Relaxed structures from a DFT study of the reaction P2(g) → P2* (adsorption of a growth species) on clean Si(001)-2×1

They can include metastable forms and reference structures, such as a clean host or a free molecule. Learned potentials proposed many of the starting structures, and made any amorphous part.

A slab (H32P2Si112), relaxed in r2SCAN+rVV10 with the first 64 atoms held:
146
Lattice="15.3748 0 0 0 15.3748 0 0 0 22.5" pbc="T T F"
H 1.922 0.789 6
H 5.766 0.789 6
H 9.609 0.789 6
H 13.453 0.789 6
H 1.922 3.055 6
H 5.766 3.055 6
H 9.609 3.055 6
H 13.453 3.055 6
H 1.922 4.633 6
H 5.766 4.633 6
H 9.609 4.633 6
H 13.453 4.633 6
H 1.922 6.899 6
H 5.766 6.899 6
H 9.609 6.899 6
H 13.453 6.899 6
H 1.922 8.476 6
H 5.766 8.476 6
H 9.609 8.476 6
H 13.453 8.476 6
H 1.922 10.742 6
H 5.766 10.742 6
H 9.609 10.742 6
H 13.453 10.742 6
H 1.922 12.32 6
H 5.766 12.32 6
H 9.609 12.32 6
H 13.453 12.32 6
H 1.922 14.586 6
H 5.766 14.586 6
H 9.609 14.586 6
H 13.453 14.586 6
Si 1.922 1.922 6.968
Si 5.766 1.922 6.968
Si 9.609 1.922 6.968
Si 13.453 1.922 6.968
Si 1.922 5.766 6.968
Si 5.766 5.766 6.968
Si 9.609 5.766 6.968
Si 13.453 5.766 6.968
Si 1.922 9.609 6.968
Si 5.766 9.609 6.968
Si 9.609 9.609 6.968
Si 13.453 9.609 6.968
Si 1.922 13.453 6.968
Si 5.766 13.453 6.968
Si 9.609 13.453 6.968
Si 13.453 13.453 6.968
Si 0 1.922 8.327
Si 3.844 1.922 8.327
Si 7.687 1.922 8.327
Si 11.531 1.922 8.327
Si 0 5.766 8.327
Si 3.844 5.766 8.327
Si 7.687 5.766 8.327
Si 11.531 5.766 8.327
Si 0 9.609 8.327
Si 3.844 9.609 8.327
Si 7.687 9.609 8.327
Si 11.531 9.609 8.327
Si 0 13.453 8.327
Si 3.844 13.453 8.327
Si 7.687 13.453 8.327
Si 11.531 13.453 8.327
Si 3.871 0.001 9.693
Si 7.64 0.005 9.697
Si 11.543 0.002 9.692
Si 15.314 0 9.683
Si 3.899 3.835 9.673
Si 7.662 3.833 9.675
Si 11.586 3.835 9.678
Si 15.361 3.837 9.679
Si 3.857 7.694 9.679
Si 7.632 7.696 9.678
Si 11.556 7.698 9.675
Si 15.32 7.696 9.673
Si 3.905 11.531 9.683
Si 7.675 11.529 9.692
Si 11.578 11.526 9.697
Si 15.347 11.53 9.692
Si 1.895 -0.001 10.94
Si 1.951 3.84 10.939
Si 9.627 3.81 10.927
Si 1.893 7.691 10.94
Si 9.592 7.721 10.927
Si 1.949 11.533 10.94
Si 9.591 0.02 10.98
Si 9.628 11.511 10.98
Si 5.778 3.815 11.122
Si 13.482 3.826 11.122
Si 5.736 7.705 11.122
Si 13.44 7.715 11.122
Si 5.794 11.536 11.142
Si 13.424 15.37 11.141
Si 5.753 0.006 11.158
Si 13.466 11.525 11.158
Si 9.609 5.765 12.162
Si 1.926 1.92 12.268
Si 9.59 1.94 12.336
Si 1.922 5.766 12.261
Si 1.918 9.612 12.268
Si 9.628 9.591 12.336
Si 1.922 13.453 12.269
Si 9.609 13.453 12.282
Si 5.705 5.76 12.471
Si 13.513 5.771 12.471
Si 5.785 1.922 12.587
Si 13.466 1.915 12.555
Si 5.753 9.616 12.556
Si 13.434 9.609 12.587
Si 5.772 13.451 12.561
Si 13.447 13.455 12.56
Si 7.763 5.752 13.587
Si 11.455 5.779 13.587
Si 0.115 1.807 13.806
Si 11.451 1.948 13.85
Si 3.739 2.032 13.807
Si 3.731 5.657 13.795
Si 0.113 5.873 13.794
Si 0.105 9.499 13.806
Si 3.729 9.724 13.806
Si 3.738 13.349 13.806
Si 11.42 13.346 13.824
Si 0.106 13.557 13.805
Si 7.799 13.559 13.825
Si 7.811 1.843 13.885
Si 7.767 9.583 13.85
Si 11.408 9.688 13.885
Si 2.853 0.003 14.541
Si 0.991 3.841 14.531
Si 2.853 7.689 14.531
Si 0.99 11.527 14.541
Si 8.734 11.566 14.591
Si 10.486 15.339 14.59
Si 8.42 3.93 14.839
Si 10.745 3.972 14.828
Si 8.474 7.559 14.828
Si 10.799 7.601 14.839
Si 3.214 3.848 15.262
Si 0.631 7.683 15.261
Si 3.214 11.537 15.268
Si 10.947 11.543 15.304
Si 0.629 15.369 15.268
Si 8.274 15.363 15.304
P 9.6 4.634 16.732
P 9.619 6.898 16.733

A slab (H32P2Si112), relaxed in r2SCAN+rVV10 with the first 64 atoms held:
146
Lattice="15.3748 0 0 0 15.3748 0 0 0 22.5" pbc="T T F"
H 1.922 0.789 6
H 5.766 0.789 6
H 9.609 0.789 6
H 13.453 0.789 6
H 1.922 3.055 6
H 5.766 3.055 6
H 9.609 3.055 6
H 13.453 3.055 6
H 1.922 4.633 6
H 5.766 4.633 6
H 9.609 4.633 6
H 13.453 4.633 6
H 1.922 6.899 6
H 5.766 6.899 6
H 9.609 6.899 6
H 13.453 6.899 6
H 1.922 8.476 6
H 5.766 8.476 6
H 9.609 8.476 6
H 13.453 8.476 6
H 1.922 10.742 6
H 5.766 10.742 6
H 9.609 10.742 6
H 13.453 10.742 6
H 1.922 12.32 6
H 5.766 12.32 6
H 9.609 12.32 6
H 13.453 12.32 6
H 1.922 14.586 6
H 5.766 14.586 6
H 9.609 14.586 6
H 13.453 14.586 6
Si 1.922 1.922 6.968
Si 5.766 1.922 6.968
Si 9.609 1.922 6.968
Si 13.453 1.922 6.968
Si 1.922 5.766 6.968
Si 5.766 5.766 6.968
Si 9.609 5.766 6.968
Si 13.453 5.766 6.968
Si 1.922 9.609 6.968
Si 5.766 9.609 6.968
Si 9.609 9.609 6.968
Si 13.453 9.609 6.968
Si 1.922 13.453 6.968
Si 5.766 13.453 6.968
Si 9.609 13.453 6.968
Si 13.453 13.453 6.968
Si 0 1.922 8.327
Si 3.844 1.922 8.327
Si 7.687 1.922 8.327
Si 11.531 1.922 8.327
Si 0 5.766 8.327
Si 3.844 5.766 8.327
Si 7.687 5.766 8.327
Si 11.531 5.766 8.327
Si 0 9.609 8.327
Si 3.844 9.609 8.327
Si 7.687 9.609 8.327
Si 11.531 9.609 8.327
Si 0 13.453 8.327
Si 3.844 13.453 8.327
Si 7.687 13.453 8.327
Si 11.531 13.453 8.327
Si 3.871 -0.002 9.692
Si 15.314 0 9.683
Si 3.905 3.844 9.683
Si 7.676 3.846 9.692
Si 11.579 3.848 9.696
Si 15.348 3.845 9.693
Si 3.857 7.68 9.678
Si 7.632 7.679 9.677
Si 11.556 7.677 9.675
Si 15.32 7.679 9.673
Si 3.898 11.54 9.673
Si 7.663 11.541 9.675
Si 11.586 11.539 9.678
Si 15.362 11.538 9.679
Si 7.64 15.37 9.696
Si 11.544 15.373 9.692
Si 1.895 0.001 10.94
Si 1.949 3.842 10.94
Si 1.892 7.684 10.939
Si 9.592 7.653 10.927
Si 1.951 11.535 10.94
Si 9.626 11.565 10.927
Si 9.629 3.863 10.98
Si 9.59 15.354 10.981
Si 13.424 0.005 11.142
Si 5.795 3.839 11.141
Si 5.736 7.67 11.121
Si 13.44 7.659 11.123
Si 13.483 11.55 11.122
Si 5.778 11.559 11.122
Si 13.466 3.85 11.159
Si 5.752 15.368 11.157
Si 9.609 9.609 12.162
Si 1.923 1.921 12.268
Si 9.611 1.921 12.282
Si 1.918 5.764 12.268
Si 9.629 5.784 12.336
Si 1.922 9.609 12.261
Si 9.591 13.434 12.336
Si 1.927 13.455 12.269
Si 5.705 9.615 12.471
Si 13.514 9.604 12.472
Si 5.772 1.923 12.559
Si 13.448 1.921 12.563
Si 5.753 5.759 12.554
Si 13.434 5.766 12.588
Si 5.785 13.452 12.586
Si 13.466 13.46 12.556
Si 7.763 9.623 13.586
Si 11.456 9.597 13.586
Si 0.108 1.816 13.806
Si 7.799 1.814 13.822
Si 3.739 2.027 13.805
Si 11.42 2.029 13.826
Si 3.73 5.654 13.804
Si 7.767 5.792 13.849
Si 0.106 5.874 13.807
Si 0.113 9.5 13.796
Si 3.731 9.719 13.795
Si 3.74 13.343 13.807
Si 0.116 13.566 13.806
Si 11.407 5.687 13.887
Si 11.452 13.429 13.85
Si 7.812 13.531 13.885
Si 0.996 3.846 14.539
Si 2.853 7.687 14.531
Si 0.992 11.532 14.532
Si 2.857 15.372 14.543
Si 10.483 0.036 14.589
Si 8.73 3.808 14.586
Si 8.474 7.816 14.828
Si 10.799 7.775 14.837
Si 8.42 11.444 14.838
Si 10.745 11.404 14.828
Si 0.632 0.004 15.268
Si 8.271 0.012 15.303
Si 3.218 3.84 15.266
Si 10.939 3.833 15.305
Si 0.631 7.69 15.262
Si 3.215 11.528 15.264
P 9.62 8.478 16.731
P 9.6 10.742 16.732

A slab (H32P2Si112), relaxed in r2SCAN+rVV10 with the first 64 atoms held:
146
Lattice="15.3748 0 0 0 15.3748 0 0 0 22.5" pbc="T T F"
H 1.922 0.789 6
H 5.766 0.789 6
H 9.609 0.789 6
H 13.453 0.789 6
H 1.922 3.055 6
H 5.766 3.055 6
H 9.609 3.055 6
H 13.453 3.055 6
H 1.922 4.633 6
H 5.766 4.633 6
H 9.609 4.633 6
H 13.453 4.633 6
H 1.922 6.899 6
H 5.766 6.899 6
H 9.609 6.899 6
H 13.453 6.899 6
H 1.922 8.476 6
H 5.766 8.476 6
H 9.609 8.476 6
H 13.453 8.476 6
H 1.922 10.742 6
H 5.766 10.742 6
H 9.609 10.742 6
H 13.453 10.742 6
H 1.922 12.32 6
H 5.766 12.32 6
H 9.609 12.32 6
H 13.453 12.32 6
H 1.922 14.586 6
H 5.766 14.586 6
H 9.609 14.586 6
H 13.453 14.586 6
Si 1.922 1.922 6.968
Si 5.766 1.922 6.968
Si 9.609 1.922 6.968
Si 13.453 1.922 6.968
Si 1.922 5.766 6.968
Si 5.766 5.766 6.968
Si 9.609 5.766 6.968
Si 13.453 5.766 6.968
Si 1.922 9.609 6.968
Si 5.766 9.609 6.968
Si 9.609 9.609 6.968
Si 13.453 9.609 6.968
Si 1.922 13.453 6.968
Si 5.766 13.453 6.968
Si 9.609 13.453 6.968
Si 13.453 13.453 6.968
Si 0 1.922 8.327
Si 3.844 1.922 8.327
Si 7.687 1.922 8.327
Si 11.531 1.922 8.327
Si 0 5.766 8.327
Si 3.844 5.766 8.327
Si 7.687 5.766 8.327
Si 11.531 5.766 8.327
Si 0 9.609 8.327
Si 3.844 9.609 8.327
Si 7.687 9.609 8.327
Si 11.531 9.609 8.327
Si 0 13.453 8.327
Si 3.844 13.453 8.327
Si 7.687 13.453 8.327
Si 11.531 13.453 8.327
Si 3.905 0 9.682
Si 15.347 -0.001 9.693
Si 3.87 3.845 9.691
Si 7.64 3.848 9.696
Si 11.544 3.845 9.693
Si 15.313 3.843 9.684
Si 3.898 7.679 9.673
Si 7.663 7.677 9.675
Si 11.587 7.679 9.678
Si 15.361 7.68 9.679
Si 3.857 11.538 9.678
Si 7.632 11.539 9.677
Si 11.557 11.542 9.675
Si 15.32 11.54 9.674
Si 7.676 15.373 9.692
Si 11.579 15.37 9.697
Si 1.949 0.002 10.94
Si 1.895 3.843 10.94
Si 1.951 7.683 10.94
Si 9.627 7.654 10.926
Si 1.892 11.534 10.939
Si 9.592 11.565 10.926
Si 9.59 3.864 10.98
Si 9.629 15.355 10.981
Si 5.794 0.004 11.14
Si 13.424 3.838 11.144
Si 5.778 7.66 11.121
Si 13.483 7.668 11.123
Si 5.736 11.548 11.12
Si 13.44 11.56 11.123
Si 5.752 3.851 11.156
Si 13.466 15.369 11.16
Si 9.61 9.609 12.161
Si 1.924 1.922 12.268
Si 9.609 1.922 12.283
Si 1.927 5.763 12.269
Si 9.59 5.784 12.335
Si 1.922 9.609 12.261
Si 9.629 13.434 12.336
Si 1.919 13.455 12.267
Si 5.705 9.604 12.47
Si 13.514 9.614 12.472
Si 5.77 1.92 12.556
Si 13.447 1.923 12.566
Si 5.784 5.767 12.585
Si 13.466 5.757 12.559
Si 5.752 13.459 12.552
Si 13.434 13.454 12.59
Si 7.763 9.596 13.586
Si 11.456 9.623 13.587
Si 3.74 1.818 13.804
Si 11.417 1.815 13.829
Si 0.11 2.025 13.807
Si 7.795 2.031 13.821
Si 0.117 5.649 13.809
Si 3.741 5.877 13.807
Si 3.732 9.502 13.794
Si 0.114 9.716 13.795
Si 0.107 13.343 13.807
Si 7.765 13.425 13.846
Si 3.73 13.568 13.805
Si 7.81 5.688 13.883
Si 11.449 5.79 13.851
Si 11.406 13.532 13.887
Si 2.863 3.847 14.545
Si 0.993 7.685 14.532
Si 2.854 11.533 14.531
Si 1 15.37 14.539
Si 8.723 0.036 14.585
Si 10.478 3.808 14.591
Si 8.419 7.775 14.839
Si 10.744 7.815 14.828
Si 8.474 11.403 14.828
Si 10.799 11.444 14.839
Si 3.222 0.005 15.269
Si 10.93 0.011 15.304
Si 0.637 3.837 15.268
Si 8.264 3.833 15.303
Si 3.216 7.693 15.263
Si 0.632 11.526 15.262
P 9.599 8.478 16.732
P 9.618 10.742 16.732

A slab (H32P2Si112), relaxed in r2SCAN+rVV10 with the first 64 atoms held:
146
Lattice="15.3748 0 0 0 15.3748 0 0 0 22.5" pbc="T T F"
H 1.922 0.789 6
H 5.766 0.789 6
H 9.609 0.789 6
H 13.453 0.789 6
H 1.922 3.055 6
H 5.766 3.055 6
H 9.609 3.055 6
H 13.453 3.055 6
H 1.922 4.633 6
H 5.766 4.633 6
H 9.609 4.633 6
H 13.453 4.633 6
H 1.922 6.899 6
H 5.766 6.899 6
H 9.609 6.899 6
H 13.453 6.899 6
H 1.922 8.476 6
H 5.766 8.476 6
H 9.609 8.476 6
H 13.453 8.476 6
H 1.922 10.742 6
H 5.766 10.742 6
H 9.609 10.742 6
H 13.453 10.742 6
H 1.922 12.32 6
H 5.766 12.32 6
H 9.609 12.32 6
H 13.453 12.32 6
H 1.922 14.586 6
H 5.766 14.586 6
H 9.609 14.586 6
H 13.453 14.586 6
Si 1.922 1.922 6.968
Si 5.766 1.922 6.968
Si 9.609 1.922 6.968
Si 13.453 1.922 6.968
Si 1.922 5.766 6.968
Si 5.766 5.766 6.968
Si 9.609 5.766 6.968
Si 13.453 5.766 6.968
Si 1.922 9.609 6.968
Si 5.766 9.609 6.968
Si 9.609 9.609 6.968
Si 13.453 9.609 6.968
Si 1.922 13.453 6.968
Si 5.766 13.453 6.968
Si 9.609 13.453 6.968
Si 13.453 13.453 6.968
Si 0 1.922 8.327
Si 3.844 1.922 8.327
Si 7.687 1.922 8.327
Si 11.531 1.922 8.327
Si 0 5.766 8.327
Si 3.844 5.766 8.327
Si 7.687 5.766 8.327
Si 11.531 5.766 8.327
Si 0 9.609 8.327
Si 3.844 9.609 8.327
Si 7.687 9.609 8.327
Si 11.531 9.609 8.327
Si 0 13.453 8.327
Si 3.844 13.453 8.327
Si 7.687 13.453 8.327
Si 11.531 13.453 8.327
Si 3.876 3.847 9.698
Si 15.307 3.846 9.689
Si 7.655 3.858 9.718
Si 11.529 3.857 9.714
Si 3.89 7.675 9.663
Si 7.65 7.669 9.662
Si 11.605 7.672 9.661
Si 15.371 7.677 9.669
Si 3.848 11.542 9.67
Si 7.613 11.547 9.661
Si 11.568 11.549 9.662
Si 15.329 11.544 9.663
Si 3.911 15.372 9.689
Si 7.689 15.361 9.715
Si 11.563 15.36 9.718
Si 15.342 15.371 9.698
Si 1.949 0.002 10.939
Si 1.895 3.841 10.938
Si 9.633 7.606 10.872
Si 1.952 7.683 10.939
Si 1.892 11.535 10.939
Si 9.586 11.613 10.872
Si 9.591 3.9 11.053
Si 5.762 7.648 11.102
Si 13.499 7.658 11.104
Si 5.719 11.561 11.104
Si 13.456 11.57 11.101
Si 9.628 15.318 11.053
Si 13.417 3.848 11.159
Si 5.76 3.855 11.172
Si 5.801 15.37 11.159
Si 13.459 15.363 11.171
Si 9.609 9.609 11.955
Si 1.922 1.921 12.269
Si 9.609 1.922 12.309
Si 1.924 5.762 12.265
Si 1.921 9.609 12.26
Si 1.919 13.456 12.265
Si 9.601 5.856 12.438
Si 5.679 9.602 12.411
Si 13.539 9.616 12.411
Si 9.617 13.362 12.438
Si 5.772 1.921 12.569
Si 13.446 1.922 12.568
Si 5.782 5.781 12.599
Si 13.457 5.777 12.575
Si 5.762 13.442 12.576
Si 13.436 13.437 12.598
Si 7.791 9.59 13.374
Si 11.428 9.628 13.375
Si 3.735 1.819 13.807
Si 11.42 1.839 13.833
Si 0.107 2.025 13.807
Si 7.799 2.005 13.834
Si 0.116 5.653 13.804
Si 3.732 5.879 13.805
Si 3.738 9.504 13.787
Si 0.105 9.715 13.788
Si 0.111 13.34 13.805
Si 3.727 13.566 13.804
Si 7.77 5.825 13.969
Si 11.491 5.92 13.951
Si 7.728 13.299 13.951
Si 11.448 13.393 13.969
Si 2.849 3.848 14.542
Si 0.991 7.688 14.528
Si 2.852 11.531 14.528
Si 0.992 15.37 14.543
Si 10.554 3.88 14.606
Si 8.667 15.339 14.606
Si 8.409 7.961 14.905
Si 10.768 8.014 14.899
Si 8.451 11.205 14.899
Si 10.809 11.257 14.906
Si 8.34 3.871 15.205
Si 10.881 15.348 15.204
Si 3.215 0.004 15.267
Si 0.626 3.84 15.266
Si 3.214 7.698 15.257
Si 0.629 11.521 15.258
P 8.475 9.603 16.668
P 10.743 9.615 16.669
